Relaxed crystal structures

Pb2(BO3)Br (P321), relaxed in r2SCAN:
{"group": "P321", "cell": {"a": 4.99, "c": 6.79}, "sites": [["Pb", "2d", "1/3", "2/3", 0.21], ["B", "1a", 0, 0, 0], ["O", "3e", 0.7238, 0, 0], ["Br", "1b", 0, 0, 0.5]]}

PbBr2 (P42/mnm), relaxed in r2SCAN:
{"group": "P4_2/mnm", "cell": {"a": 7.117, "c": 4.573}, "sites": [["Pb", "2a", 0, 0, 0], ["Br", "4f", 0.3011, 0.3011, 0]]}

PbBr2 (P321), relaxed in r2SCAN:
{"group": "P321", "cell": {"a": 8.109, "c": 4.827}, "sites": [["Pb", "1b", 0, 0, 0.5], ["Pb", "2d", "1/3", "2/3", 0.1096], ["Br", "3e", 0.2587, 0, 0], ["Br", "3f", 0.5978, 0, 0.5]]}

PbBr2 (I41/amd), relaxed in r2SCAN:
{"group": "I4_1/amd", "origin": 1, "cell": {"a": 6.033, "c": 13.295}, "sites": [["Pb", "4a", 0, 0, 0], ["Br", "8e", 0, 0, 0.2285]]}

PbBr3 (R-3), relaxed in r2SCAN:
{"group": "R-3", "cell": {"a": 6.991, "c": 19.555}, "sites": [["Pb", "3a", 0, 0, 0], ["Pb", "3b", 0, 0, 0.5], ["Br", "18f", 0.3355, 0.3065, 0.0799]]}

PbBr4 (C2/m), relaxed in r2SCAN:
{"group": "C2/m", "cell": {"a": 7.745, "b": 4.469, "c": 12.469, "beta": 118.22}, "sites": [["Pb", "2a", 0, 0, 0], ["Br", "4i", 0.4459, 0, 0.1489], ["Br", "4i", 0.8576, 0, 0.4081]]}

PbBr2 (P-3), relaxed in r2SCAN:
{"group": "P-3", "cell": {"a": 7.778, "c": 6.292}, "sites": [["Pb", "1a", 0, 0, 0], ["Pb", "2d", "1/3", "2/3", 0.0429], ["Br", "6g", 0.3557, 0.3106, 0.2523]]}

PbBr2 (Pnnm), relaxed in r2SCAN:
{"group": "Pnnm", "cell": {"a": 6.888, "b": 7.179, "c": 4.535}, "sites": [["Pb", "2a", 0, 0, 0], ["Br", "4g", 0.253, 0.3471, 0]]}

PbBr2 (P21/m), relaxed in r2SCAN:
{"group": "P2_1/m", "cell": {"a": 7.929, "b": 4.606, "c": 5.945, "beta": 109.41}, "sites": [["Pb", "2e", 0.2226, 0.25, 0.3205], ["Br", "2e", 0.0684, 0.25, 0.7755], ["Br", "2e", 0.5672, 0.25, 0.7771]]}

PbBr6 (I4/mmm), relaxed in r2SCAN:
{"group": "I4/mmm", "cell": {"a": 5.527, "c": 16.637}, "sites": [["Pb", "2a", 0, 0, 0], ["Br", "8g", 0, 0.5, 0.0966], ["Br", "4d", 0, 0.5, 0.25]]}

PbBr6 (C2/m), relaxed in r2SCAN:
{"group": "C2/m", "cell": {"a": 7.784, "b": 7.849, "c": 8.278, "beta": 101.22}, "sites": [["Pb", "2a", 0, 0, 0], ["Br", "8j", 0.2816, 0.2478, 0.1988], ["Br", "4f", 0.25, 0.25, 0.5]]}
